Relaxed structures: F-43m ErAuSn(110) on I-42d CuInS2(110)

3 cells of ErAuSn(110) on 2 of CuInS2(110), with [1-1-2] along [1-10]; the film is strained by −3.1% and −4.1% in the plane and +3.2% along its normal. The learned potential PET-MAD placed the film on the substrate, for up to three pairs of terminations. DFT then relaxed up to 6 Å on each side of the interface, with the rest of the substrate held and the rest of the film rigid, and the same atoms of each slab alone.

The interface (30 Au, 24 Cu, 30 Er, 24 In, 48 S and 30 Sn atoms), relaxed in r2SCAN+rVV10:
186
Lattice="4.4591 6.3681 0 -9.0945 6.3681 0 0 0 60.48" pbc="T T F"
S 1.046 3.769 7.225
S -1.272 10.137 7.225
S -1.075 0.843 7.349
S -3.393 7.211 7.349
Cu -0.854 2.984 8.025
In -5.427 5.997 7.957
In 1.35 5.997 7.957
Cu -3.172 9.352 8.025
Cu -4.719 3.312 9.207
Cu 2.058 3.312 9.207
S -2.435 3.916 9.294
S -4.753 10.284 9.294
In -9.027 6.399 9.374
In -2.251 6.399 9.374
S -6.765 7.344 9.514
S 0.012 7.344 9.514
S -5.639 4.064 11.2
S 1.138 4.064 11.2
In -1.183 3.179 11.309
Cu -5.688 6.367 11.309
Cu 1.089 6.367 11.309
In -3.501 9.547 11.309
S -3.504 7.072 11.434
S 3.273 7.072 11.434
S -6.908 7.072 13.146
S -0.131 7.072 13.146
Cu 0 0 13.259
In -4.547 3.184 13.259
In 2.229 3.184 13.259
Cu -2.318 6.368 13.259
S -2.231 4.072 13.371
S -4.549 10.441 13.371
S -1.072 0.888 15.089
S -3.39 7.256 15.089
Cu -1.159 3.184 15.202
In -5.706 6.368 15.202
In 1.071 6.368 15.202
Cu -3.477 9.552 15.202
S 1.028 3.888 15.315
S -1.29 10.256 15.315
S -2.36 3.888 17.033
S -4.678 10.256 17.033
In 0 0 17.146
Cu -4.547 3.184 17.146
Cu 2.23 3.184 17.146
In -2.318 6.368 17.146
S -6.778 7.256 17.259
S -0.001 7.257 17.259
S -5.619 4.072 18.976
S 1.157 4.073 18.976
In -1.159 3.184 19.089
Cu -5.706 6.368 19.089
Cu 1.071 6.368 19.089
In -3.477 9.552 19.089
S -3.519 7.072 19.202
S 3.257 7.072 19.202
S -6.908 7.072 20.92
S -0.131 7.072 20.92
Cu 0 0 21.033
In -4.547 3.184 21.033
In 2.23 3.184 21.033
Cu -2.318 6.368 21.033
S -2.231 4.072 21.145
S -4.549 10.441 21.145
S -1.072 0.888 22.863
S -3.39 7.256 22.863
Cu -1.159 3.184 22.976
In -5.706 6.368 22.976
In 1.071 6.368 22.976
Cu -3.477 9.552 22.976
S 1.028 3.888 23.089
S -1.29 10.256 23.089
Cu -4.387 3.071 24.74
S -4.75 10.317 24.694
S -2.263 3.836 24.875
In -2.288 6.309 24.913
S -6.856 7.35 24.939
Cu 2.183 3.275 24.969
In 4.372 6.42 25.012
S 0.02 7.205 25.101
S -5.526 4.05 26.508
Cu -5.623 6.383 26.588
In -3.361 9.498 26.55
S 1.133 4.208 26.759
In -1.12 3.183 27.024
S -3.459 7.045 26.996
S 3.125 7.09 27.112
Cu 0.88 6.495 27.24
S -6.999 7.115 28.366
S -4.304 10.379 28.583
In -6.743 9.647 28.744
Cu -4.626 12.64 28.815
In -5.673 4.863 28.853
S -1.894 4.386 29.104
Cu -2.488 6.811 29.187
S -0.187 7.263 29.154
Er 0.156 4.956 30.778
Er -7.238 7.02 31.03
Er -1.281 8.837 31.028
Sn -4.162 7.944 31.122
Sn 3.446 5.971 31.173
Sn -2.774 3.704 31.383
Au -4.967 5.275 31.364
Au 1.228 7.473 31.399
Au -6.585 9.742 31.366
Au -1.038 4.339 33.499
Sn 1.181 2.733 33.638
Sn -6.387 4.817 33.646
Er -3.412 5.879 33.644
Au -8.602 6.426 33.58
Sn -0.358 6.971 33.633
Au -2.642 8.534 33.576
Er -4.946 10.118 33.603
Er -1.798 1.622 33.677
Sn -2.581 3.784 36.015
Er 0.363 4.808 36.018
Au -4.861 5.367 36.018
Sn 3.423 5.907 36.015
Er -7.187 6.931 36.018
Au 1.143 7.49 36.018
Sn -4.126 8.029 36.015
Er -1.183 9.054 36.018
Au -6.406 9.612 36.018
Er -1.867 1.624 38.433
Sn 1.194 2.723 38.43
Au -1.086 4.306 38.433
Sn -6.356 4.845 38.43
Er -3.412 5.87 38.433
Au -8.636 6.428 38.433
Sn -0.352 6.968 38.43
Au -2.631 8.551 38.433
Er -4.957 10.115 38.433
Sn -2.581 3.784 40.845
Er 0.363 4.808 40.848
Au -4.861 5.367 40.848
Sn 3.423 5.907 40.845
Er -7.187 6.931 40.848
Au 1.143 7.49 40.848
Sn -4.126 8.029 40.845
Er -1.183 9.054 40.848
Au -6.406 9.612 40.848
Er -1.867 1.624 43.263
Sn 1.194 2.723 43.26
Au -1.086 4.306 43.263
Sn -6.356 4.845 43.26
Er -3.412 5.87 43.263
Au -8.636 6.428 43.263
Sn -0.352 6.968 43.26
Au -2.631 8.551 43.263
Er -4.957 10.115 43.263
Sn -2.581 3.784 45.676
Er 0.363 4.808 45.678
Au -4.861 5.367 45.678
Sn 3.423 5.907 45.676
Er -7.187 6.931 45.678
Au 1.143 7.49 45.678
Sn -4.126 8.029 45.676
Er -1.183 9.054 45.678
Au -6.406 9.612 45.678
Er -1.867 1.624 48.093
Sn 1.194 2.723 48.091
Au -1.086 4.306 48.093
Sn -6.356 4.845 48.091
Er -3.412 5.87 48.093
Au -8.636 6.428 48.093
Sn -0.352 6.968 48.091
Au -2.631 8.551 48.093
Er -4.957 10.115 48.093
Sn -2.612 3.776 50.531
Au -4.886 5.36 50.542
Sn 3.393 5.899 50.531
Au 1.118 7.482 50.542
Sn -4.157 8.022 50.531
Au -6.431 9.605 50.542
Er 0.329 4.796 50.567
Er -7.221 6.918 50.567
Er -1.216 9.041 50.567
Er -1.868 1.63 52.972
Au -0.961 4.361 53.009
Er -3.413 5.875 52.972
Au -8.511 6.484 53.009
Au -2.507 8.607 53.009
Er -4.958 10.121 52.972
Sn 1.252 2.763 53.2
Sn -6.297 4.886 53.2
Sn -0.293 7.008 53.2

The strained slab of F-43m ErAuSn(110) alone (30 Au, 30 Er and 30 Sn atoms), relaxed in r2SCAN+rVV10:
90
Lattice="4.4591 6.3681 0 -9.0945 6.3681 0 0 0 35.84" pbc="T T F"
Sn -2.477 3.832 6.783
Sn 3.528 5.95 6.781
Sn -4.022 8.072 6.784
Er 0.405 4.821 7.118
Au -4.761 5.405 7.134
Er -7.146 6.943 7.116
Au 1.25 7.531 7.128
Er -1.141 9.064 7.117
Au -6.303 9.651 7.131
Er -1.895 1.584 9.477
Sn 1.158 2.687 9.464
Au -1.106 4.269 9.457
Sn -6.391 4.81 9.465
Er -3.439 5.829 9.479
Au -8.656 6.392 9.457
Sn -0.386 6.933 9.465
Au -2.651 8.515 9.457
Er -4.984 10.074 9.478
Sn -2.608 3.748 11.881
Er 0.336 4.773 11.883
Au -4.887 5.331 11.883
Sn 3.397 5.871 11.881
Er -7.213 6.895 11.883
Au 1.117 7.454 11.883
Sn -4.153 7.994 11.881
Er -1.209 9.018 11.883
Au -6.433 9.576 11.883
Er -1.894 1.589 14.298
Sn 1.167 2.687 14.296
Au -1.113 4.27 14.298
Sn -6.382 4.809 14.296
Er -3.439 5.834 14.298
Au -8.662 6.393 14.298
Sn -0.378 6.932 14.296
Au -2.658 8.515 14.298
Er -4.984 10.079 14.298
Sn -2.608 3.748 16.711
Er 0.336 4.773 16.713
Au -4.887 5.331 16.713
Sn 3.397 5.871 16.711
Er -7.213 6.895 16.713
Au 1.117 7.454 16.713
Sn -4.153 7.994 16.711
Er -1.209 9.018 16.713
Au -6.433 9.576 16.713
Er -1.894 1.589 19.128
Sn 1.167 2.687 19.126
Au -1.113 4.27 19.128
Sn -6.382 4.809 19.126
Er -3.439 5.834 19.128
Au -8.662 6.393 19.128
Sn -0.378 6.932 19.126
Au -2.658 8.515 19.128
Er -4.984 10.079 19.128
Sn -2.608 3.748 21.541
Er 0.336 4.773 21.544
Au -4.887 5.331 21.544
Sn 3.397 5.871 21.541
Er -7.213 6.895 21.544
Au 1.117 7.454 21.544
Sn -4.153 7.994 21.541
Er -1.209 9.018 21.544
Au -6.433 9.576 21.544
Er -1.894 1.589 23.959
Sn 1.167 2.687 23.956
Au -1.113 4.27 23.959
Sn -6.382 4.809 23.956
Er -3.439 5.834 23.959
Au -8.662 6.393 23.959
Sn -0.378 6.932 23.956
Au -2.658 8.515 23.959
Er -4.984 10.079 23.959
Sn -2.638 3.741 26.397
Er 0.302 4.76 26.433
Au -4.913 5.324 26.408
Sn 3.366 5.863 26.397
Er -7.247 6.883 26.433
Au 1.092 7.447 26.408
Sn -4.183 7.986 26.397
Er -1.243 9.006 26.433
Au -6.458 9.569 26.408
Er -1.894 1.594 28.838
Er -3.439 5.84 28.838
Er -4.984 10.085 28.838
Au -0.988 4.326 28.875
Au -8.537 6.448 28.875
Au -2.533 8.571 28.875
Sn 1.226 2.727 29.066
Sn -6.324 4.85 29.066
Sn -0.32 6.973 29.066
